Relaxed structures from a DFT study of the Si-terminated fluorite CoSi2(111) / 3.3 O atoms per nm² / Si-terminated fluorite CoSi2(111) junction

They can include metastable forms and reference structures, such as a clean host or a free molecule. Learned potentials proposed many of the starting structures, and made any amorphous part.

One of the parted halves (20 Co, 1 O and 40 Si atoms), relaxed in r2SCAN with the first 30 atoms held:
61
Lattice="6.5102 0 0 -3.2551 9.3966 0 0 0 38" pbc="T T F"
Si 2.17 0 6.5
Si 5.425 1.879 6.5
Si 2.17 3.759 6.5
Si -1.085 5.638 6.5
Si 2.17 7.517 6.5
Co 0 0 7.267
Co 3.255 1.879 7.267
Co 0 3.759 7.267
Co 3.255 5.638 7.267
Co 0 7.517 7.267
Si 4.34 0 8.034
Si 1.085 1.879 8.034
Si 4.34 3.759 8.034
Si 1.085 5.638 8.034
Si -2.17 7.517 8.034
Si 0 0 9.569
Si 3.255 1.879 9.569
Si 0 3.759 9.569
Si 3.255 5.638 9.569
Si 0 7.517 9.569
Co 4.34 0 10.336
Co 1.085 1.879 10.336
Co 4.34 3.759 10.336
Co 1.085 5.638 10.336
Co -2.17 7.517 10.336
Si 2.17 0 11.103
Si 5.425 1.879 11.103
Si 2.17 3.759 11.103
Si -1.085 5.638 11.103
Si 2.17 7.517 11.103
Si 4.35 0.019 12.649
Si 4.33 3.765 12.646
Si -2.16 7.51 12.648
Si 1.086 1.882 12.651
Si 1.087 5.647 12.651
Co 2.176 -0.001 13.389
Co 5.432 1.906 13.412
Co 2.156 3.765 13.401
Co -1.078 5.624 13.411
Co 2.176 7.531 13.389
Si 3.249 1.889 14.147
Si 3.25 5.641 14.147
Si 0.001 0.012 14.154
Si 0.005 3.765 14.239
Si 0.002 7.518 14.154
Si 5.421 1.905 15.697
Si 2.115 3.766 15.697
Si -1.089 5.628 15.696
Si 2.176 7.536 15.682
Si -1.079 9.392 15.682
Co 6.497 0.025 16.442
Co 3.266 1.904 16.427
Co 3.267 5.629 16.427
Co -0.013 7.509 16.442
Co 0.023 3.767 16.63
Si 1.147 1.814 17.09
Si 1.147 5.721 17.091
Si -2.186 7.538 17.085
Si 1.068 9.394 17.085
Si 4.226 3.768 17.255
O -1.028 3.767 18.255

One of the parted halves (24 Co, 2 O and 50 Si atoms), relaxed in r2SCAN with the first 30 atoms held:
76
Lattice="6.5102 0 0 -3.2551 9.3966 0 0 0 38" pbc="T T F"
Si 2.17 0 6.5
Si 5.425 1.879 6.5
Si 2.17 3.759 6.5
Si -1.085 5.638 6.5
Si 2.17 7.517 6.5
Co 0 0 7.267
Co 3.255 1.879 7.267
Co 0 3.759 7.267
Co 3.255 5.638 7.267
Co 0 7.517 7.267
Si 4.34 0 8.034
Si 1.085 1.879 8.034
Si 4.34 3.759 8.034
Si 1.085 5.638 8.034
Si -2.17 7.517 8.034
Si 0 0 9.569
Si 3.255 1.879 9.569
Si 0 3.759 9.569
Si 3.255 5.638 9.569
Si 0 7.517 9.569
Co 4.34 0 10.336
Co 1.085 1.879 10.336
Co 4.34 3.759 10.336
Co 1.085 5.638 10.336
Co -2.17 7.517 10.336
Si 2.17 0 11.103
Si 5.425 1.879 11.103
Si 2.17 3.759 11.103
Si -1.085 5.638 11.103
Si 2.17 7.517 11.103
Si 4.36 0.002 12.642
Si 1.098 1.903 12.645
Si 4.338 3.764 12.644
Si 1.071 5.638 12.648
Si -2.162 7.52 12.635
Co 2.179 0.012 13.382
Co 5.433 1.897 13.396
Co 2.179 3.784 13.43
Co -1.112 5.635 13.424
Co 2.189 7.504 13.4
Si 0.005 0.011 14.134
Si 0.003 7.524 14.112
Si 3.263 1.889 14.165
Si 0.003 3.767 14.179
Si 3.246 5.641 14.246
Si 2.177 0.021 15.667
Si 5.435 1.908 15.691
Si 2.19 3.766 15.728
Si -1.13 5.62 15.71
Si 2.176 7.522 15.681
Co -0.007 0.027 16.429
Co 0 7.51 16.381
Co 3.268 1.878 16.474
Co 0.019 3.772 16.492
Co 3.22 5.653 16.689
Si -2.176 7.58 17.134
Si 1.093 1.855 17.243
Si 1.098 9.386 17.198
Si 4.381 3.719 17.287
Si 1.024 5.643 17.267
Si -0.118 7.57 18.562
Si 3.329 1.799 18.748
Si 3.233 9.372 18.749
Si 0.116 3.729 18.765
Si 3.135 5.393 18.94
Co -2.172 7.433 19.381
Co 1.114 1.856 19.556
Co 4.502 3.756 19.632
Co 1.059 9.258 19.558
Si -0.775 5.679 20.043
Si -1.136 9.331 20.099
Si 5.431 1.747 20.182
O 2.75 6.529 20.206
Si 2.427 3.402 20.344
Si 1.346 7.345 20.54
O 0.363 6.168 21.202

One of the parted halves (16 Co and 30 Si atoms), relaxed in r2SCAN with the first 30 atoms held:
46
Lattice="6.5102 0 0 -3.2551 9.3966 0 0 0 38" pbc="T T F"
Si 2.197 0.116 25.064
Si 5.452 1.996 25.064
Si 2.197 3.875 25.064
Si -1.058 5.754 25.064
Si 2.197 7.634 25.064
Co 0.027 0.116 25.831
Co 3.282 1.996 25.831
Co 0.027 3.875 25.831
Co 3.282 5.754 25.831
Co 0.027 7.634 25.831
Si 4.367 0.116 26.598
Si 1.112 1.996 26.598
Si 4.367 3.875 26.598
Si 1.112 5.754 26.598
Si -2.143 7.634 26.598
Si 0.027 0.116 28.133
Si 3.282 1.996 28.133
Si 0.027 3.875 28.133
Si 3.282 5.754 28.133
Si 0.027 7.634 28.133
Co 4.367 0.116 28.9
Co 1.112 1.996 28.9
Co 4.367 3.875 28.9
Co 1.112 5.754 28.9
Co -2.143 7.634 28.9
Si 2.197 0.116 29.667
Si 5.452 1.996 29.667
Si 2.197 3.875 29.667
Si -1.058 5.754 29.667
Si 2.197 7.634 29.667
Co 3.302 5.753 21.517
Si 4.398 3.818 21.939
Si -2.113 7.688 21.945
Si 1.077 5.757 21.981
Si 4.365 0.136 22.151
Si 1.11 1.977 22.15
Co 2.201 3.876 22.715
Co -1.044 5.753 22.706
Co 2.2 7.634 22.715
Co 2.19 0.091 22.763
Co 5.446 2.023 22.762
Si 0.011 0.106 23.538
Si 3.266 2.006 23.538
Si 0.041 3.897 23.536
Si 0.04 7.611 23.536
Si 3.277 5.755 23.663

One of the parted halves (20 Co, 1 O and 41 Si atoms), relaxed in r2SCAN with the first 30 atoms held:
62
Lattice="6.5102 0 0 -3.2551 9.3966 0 0 0 38" pbc="T T F"
Si 2.17 0 6.5
Si 5.425 1.879 6.5
Si 2.17 3.759 6.5
Si -1.085 5.638 6.5
Si 2.17 7.517 6.5
Co 0 0 7.267
Co 3.255 1.879 7.267
Co 0 3.759 7.267
Co 3.255 5.638 7.267
Co 0 7.517 7.267
Si 4.34 0 8.034
Si 1.085 1.879 8.034
Si 4.34 3.759 8.034
Si 1.085 5.638 8.034
Si -2.17 7.517 8.034
Si 0 0 9.569
Si 3.255 1.879 9.569
Si 0 3.759 9.569
Si 3.255 5.638 9.569
Si 0 7.517 9.569
Co 4.34 0 10.336
Co 1.085 1.879 10.336
Co 4.34 3.759 10.336
Co 1.085 5.638 10.336
Co -2.17 7.517 10.336
Si 2.17 0 11.103
Si 5.425 1.879 11.103
Si 2.17 3.759 11.103
Si -1.085 5.638 11.103
Si 2.17 7.517 11.103
Si 4.344 3.757 12.634
Si 1.085 5.642 12.632
Si -2.162 7.527 12.634
Si 4.335 0.018 12.653
Si 1.081 1.877 12.656
Co 2.173 0.004 13.417
Co 5.427 1.889 13.419
Co 2.164 3.751 13.402
Co -1.065 5.639 13.407
Co 2.158 7.544 13.388
Si 3.255 5.652 14.019
Si 0.001 0.002 14.167
Si 3.255 1.881 14.178
Si 0 3.762 14.189
Si -0.003 7.518 14.175
Si 2.175 -0.001 15.728
Si 5.425 1.88 15.719
Si 2.148 3.741 15.705
Si -1.087 5.64 15.72
Si 2.166 7.522 15.701
Co 3.243 5.633 16.246
Co 3.255 1.894 16.477
Co -0.005 3.763 16.5
Co -0.008 7.512 16.466
Co 3.256 9.384 16.453
Si 1.076 1.867 17.081
Si 1.087 9.39 17.082
Si 4.327 3.78 17.17
Si 1.098 5.651 17.153
Si -2.193 7.49 17.213
Si 3.154 5.482 18.56
O 3.995 6.921 18.775

One of the parted halves (20 Co, 1 O and 39 Si atoms), relaxed in r2SCAN with the first 30 atoms held:
60
Lattice="6.5102 0 0 -3.2551 9.3966 0 0 0 38" pbc="T T F"
Si 2.197 0.116 25.064
Si 5.452 1.996 25.064
Si 2.197 3.875 25.064
Si -1.058 5.754 25.064
Si 2.197 7.634 25.064
Co 0.027 0.116 25.831
Co 3.282 1.996 25.831
Co 0.027 3.875 25.831
Co 3.282 5.754 25.831
Co 0.027 7.634 25.831
Si 4.367 0.116 26.598
Si 1.112 1.996 26.598
Si 4.367 3.875 26.598
Si 1.112 5.754 26.598
Si -2.143 7.634 26.598
Si 0.027 0.116 28.133
Si 3.282 1.996 28.133
Si 0.027 3.875 28.133
Si 3.282 5.754 28.133
Si 0.027 7.634 28.133
Co 4.367 0.116 28.9
Co 1.112 1.996 28.9
Co 4.367 3.875 28.9
Co 1.112 5.754 28.9
Co -2.143 7.634 28.9
Si 2.197 0.116 29.667
Si 5.452 1.996 29.667
Si 2.197 3.875 29.667
Si -1.058 5.754 29.667
Si 2.197 7.634 29.667
O 0.553 5.747 18.291
Si 0.101 0.147 19.021
Si 3.356 1.958 19.019
Si 0.121 4.237 19.003
Si 0.126 7.255 19.01
Co 1.094 2.161 19.604
Co 1.095 9.342 19.604
Co 4.462 3.875 19.795
Co -2.047 7.626 19.793
Si 2.189 0.181 20.405
Si 5.443 1.925 20.407
Si 2.276 3.831 20.428
Si 2.275 7.668 20.426
Si -1.048 5.749 20.563
Co 3.235 5.752 21.229
Si 4.384 0.079 21.947
Si 1.128 2.027 21.948
Si 0.997 5.753 22.024
Si 4.407 3.783 22.073
Si -2.102 7.72 22.071
Co 2.229 0.168 22.726
Co 5.482 1.939 22.727
Co 2.194 3.93 22.72
Co 2.196 7.575 22.72
Co -1.159 5.751 22.795
Si 0.032 0.088 23.521
Si 3.285 2.02 23.522
Si 0.024 3.855 23.534
Si 0.024 7.65 23.534
Si 3.241 5.752 23.626

One of the parted halves (20 Co, 1 O and 40 Si atoms), relaxed in r2SCAN with the first 30 atoms held:
61
Lattice="6.5102 0 0 -3.2551 9.3966 0 0 0 38" pbc="T T F"
Si 2.17 0 6.5
Si 5.425 1.879 6.5
Si 2.17 3.759 6.5
Si -1.085 5.638 6.5
Si 2.17 7.517 6.5
Co 0 0 7.267
Co 3.255 1.879 7.267
Co 0 3.759 7.267
Co 3.255 5.638 7.267
Co 0 7.517 7.267
Si 4.34 0 8.034
Si 1.085 1.879 8.034
Si 4.34 3.759 8.034
Si 1.085 5.638 8.034
Si -2.17 7.517 8.034
Si 0 0 9.569
Si 3.255 1.879 9.569
Si 0 3.759 9.569
Si 3.255 5.638 9.569
Si 0 7.517 9.569
Co 4.34 0 10.336
Co 1.085 1.879 10.336
Co 4.34 3.759 10.336
Co 1.085 5.638 10.336
Co -2.17 7.517 10.336
Si 2.17 0 11.103
Si 5.425 1.879 11.103
Si 2.17 3.759 11.103
Si -1.085 5.638 11.103
Si 2.17 7.517 11.103
Si 1.095 1.898 12.649
Si 1.076 5.644 12.646
Si 1.095 9.39 12.648
Si 4.342 3.761 12.651
Si -2.168 7.527 12.651
Co 2.176 0.013 13.389
Co 5.431 1.878 13.388
Co 2.177 3.785 13.411
Co -1.098 5.644 13.4
Co 2.177 7.504 13.411
Si -0.005 3.768 14.146
Si -0.005 7.52 14.147
Si 0.002 0 14.154
Si 3.257 1.891 14.154
Si 3.261 5.644 14.237
Si 2.176 0.018 15.682
Si 5.432 1.874 15.681
Si 2.166 3.783 15.695
Si -1.14 5.645 15.696
Si 2.167 7.507 15.695
Co 3.243 1.902 16.441
Co 0.011 3.783 16.426
Co 0.012 7.508 16.426
Co 3.243 9.387 16.442
Co 3.278 5.645 16.626
Si 4.325 0.02 17.084
Si 1.069 1.876 17.083
Si 4.402 3.692 17.089
Si -2.107 7.599 17.09
Si 0.971 5.646 17.253
O 2.229 5.646 18.252

One of the parted halves (20 Co, 1 O and 40 Si atoms), relaxed in r2SCAN with the first 30 atoms held:
61
Lattice="6.5102 0 0 -3.2551 9.3966 0 0 0 38" pbc="T T F"
Si 2.197 0.116 25.064
Si 5.452 1.996 25.064
Si 2.197 3.875 25.064
Si -1.058 5.754 25.064
Si 2.197 7.634 25.064
Co 0.027 0.116 25.831
Co 3.282 1.996 25.831
Co 0.027 3.875 25.831
Co 3.282 5.754 25.831
Co 0.027 7.634 25.831
Si 4.367 0.116 26.598
Si 1.112 1.996 26.598
Si 4.367 3.875 26.598
Si 1.112 5.754 26.598
Si -2.143 7.634 26.598
Si 0.027 0.116 28.133
Si 3.282 1.996 28.133
Si 0.027 3.875 28.133
Si 3.282 5.754 28.133
Si 0.027 7.634 28.133
Co 4.367 0.116 28.9
Co 1.112 1.996 28.9
Co 4.367 3.875 28.9
Co 1.112 5.754 28.9
Co -2.143 7.634 28.9
Si 2.197 0.116 29.667
Si 5.452 1.996 29.667
Si 2.197 3.875 29.667
Si -1.058 5.754 29.667
Si 2.197 7.634 29.667
O 1.405 5.178 18.29
Si 2.975 5.567 18.822
Si 0.023 0.158 19.042
Si 3.334 2.036 18.992
Si 0.28 4.046 18.973
Si -0.199 7.788 19.019
Co -2.333 7.495 19.636
Co 4.306 0.091 19.658
Co 1.102 2.068 19.693
Co 4.425 3.986 19.685
Si 5.433 1.99 20.438
Si -0.865 5.807 20.391
Si 2.085 7.686 20.435
Si 2.124 0.15 20.46
Si 2.329 3.669 20.555
Co 3.209 5.731 21.195
Si 4.366 0.121 21.988
Si 1.109 1.994 22.031
Si 4.453 3.795 22.01
Si 1.016 5.746 22.03
Si -2.134 7.717 21.972
Co 2.234 3.921 22.743
Co -1.14 5.771 22.698
Co 2.194 7.57 22.704
Co 2.204 0.131 22.761
Co 5.472 1.957 22.775
Si 0.019 0.071 23.523
Si 3.282 2.004 23.533
Si 0.028 3.877 23.537
Si 0.017 7.635 23.535
Si 3.278 5.761 23.62

One of the parted halves (20 Co and 40 Si atoms), relaxed in r2SCAN with the first 30 atoms held:
60
Lattice="6.5102 0 0 -3.2551 9.3966 0 0 0 38" pbc="T T F"
Si 2.17 0 6.5
Si 5.425 1.879 6.5
Si 2.17 3.759 6.5
Si -1.085 5.638 6.5
Si 2.17 7.517 6.5
Co 0 0 7.267
Co 3.255 1.879 7.267
Co 0 3.759 7.267
Co 3.255 5.638 7.267
Co 0 7.517 7.267
Si 4.34 0 8.034
Si 1.085 1.879 8.034
Si 4.34 3.759 8.034
Si 1.085 5.638 8.034
Si -2.17 7.517 8.034
Si 0 0 9.569
Si 3.255 1.879 9.569
Si 0 3.759 9.569
Si 3.255 5.638 9.569
Si 0 7.517 9.569
Co 4.34 0 10.336
Co 1.085 1.879 10.336
Co 4.34 3.759 10.336
Co 1.085 5.638 10.336
Co -2.17 7.517 10.336
Si 2.17 0 11.103
Si 5.425 1.879 11.103
Si 2.17 3.759 11.103
Si -1.085 5.638 11.103
Si 2.17 7.517 11.103
Si 4.343 0.006 12.652
Si 1.088 1.883 12.652
Si 4.341 3.762 12.652
Si 1.086 5.642 12.652
Si -2.169 7.521 12.652
Co 2.174 0.003 13.398
Co 5.429 1.886 13.397
Co 2.171 3.764 13.398
Co -1.085 5.642 13.397
Co 2.171 7.522 13.396
Si 0.002 0.004 14.167
Si 3.258 1.884 14.166
Si 0.003 3.763 14.167
Si 3.255 5.643 14.166
Si 0.002 7.52 14.167
Si 2.171 0.004 15.701
Si 5.424 1.882 15.699
Si 2.17 3.762 15.7
Si -1.086 5.641 15.698
Si 2.169 7.523 15.698
Co 0 0.004 16.455
Co 3.255 1.884 16.453
Co -0.002 3.762 16.455
Co 3.252 5.645 16.453
Co -0.002 7.52 16.454
Si 4.338 0.004 17.107
Si 1.085 1.885 17.106
Si 4.337 3.766 17.105
Si 1.082 5.641 17.102
Si -2.17 7.522 17.106

One of the parted halves (20 Co, 2 O and 40 Si atoms), relaxed in r2SCAN with the first 30 atoms held:
62
Lattice="6.5102 0 0 -3.2551 9.3966 0 0 0 38" pbc="T T F"
Si 2.197 0.116 25.064
Si 5.452 1.996 25.064
Si 2.197 3.875 25.064
Si -1.058 5.754 25.064
Si 2.197 7.634 25.064
Co 0.027 0.116 25.831
Co 3.282 1.996 25.831
Co 0.027 3.875 25.831
Co 3.282 5.754 25.831
Co 0.027 7.634 25.831
Si 4.367 0.116 26.598
Si 1.112 1.996 26.598
Si 4.367 3.875 26.598
Si 1.112 5.754 26.598
Si -2.143 7.634 26.598
Si 0.027 0.116 28.133
Si 3.282 1.996 28.133
Si 0.027 3.875 28.133
Si 3.282 5.754 28.133
Si 0.027 7.634 28.133
Co 4.367 0.116 28.9
Co 1.112 1.996 28.9
Co 4.367 3.875 28.9
Co 1.112 5.754 28.9
Co -2.143 7.634 28.9
Si 2.197 0.116 29.667
Si 5.452 1.996 29.667
Si 2.197 3.875 29.667
Si -1.058 5.754 29.667
Si 2.197 7.634 29.667
O 3.829 0.932 17.898
O 1.457 6.238 18.235
Si 3.033 5.892 18.791
Si 3.216 2.021 18.898
Si 0.157 0.042 19.018
Si -0.227 3.671 18.991
Si 0.35 7.281 19.042
Co 4.378 0.012 19.599
Co 1.045 2.009 19.671
Co 4.164 3.978 19.654
Co -2.077 7.522 19.682
Si -0.871 5.658 20.398
Si 2.204 0.128 20.466
Si 5.346 1.953 20.468
Si 2.06 3.835 20.451
Si 2.304 7.803 20.536
Co 3.225 5.763 21.199
Si 4.373 0.098 21.99
Si 1.106 1.982 21.997
Si 4.372 3.782 21.987
Si 1.019 5.773 22.022
Si -2.052 7.707 22.005
Co 2.184 3.937 22.709
Co -1.128 5.728 22.699
Co 2.241 7.583 22.736
Co 2.227 0.15 22.775
Co 5.448 1.962 22.758
Si 0.032 0.101 23.533
Si 3.269 2.037 23.53
Si 0.009 3.86 23.54
Si 0.033 7.629 23.536
Si 3.284 5.743 23.619
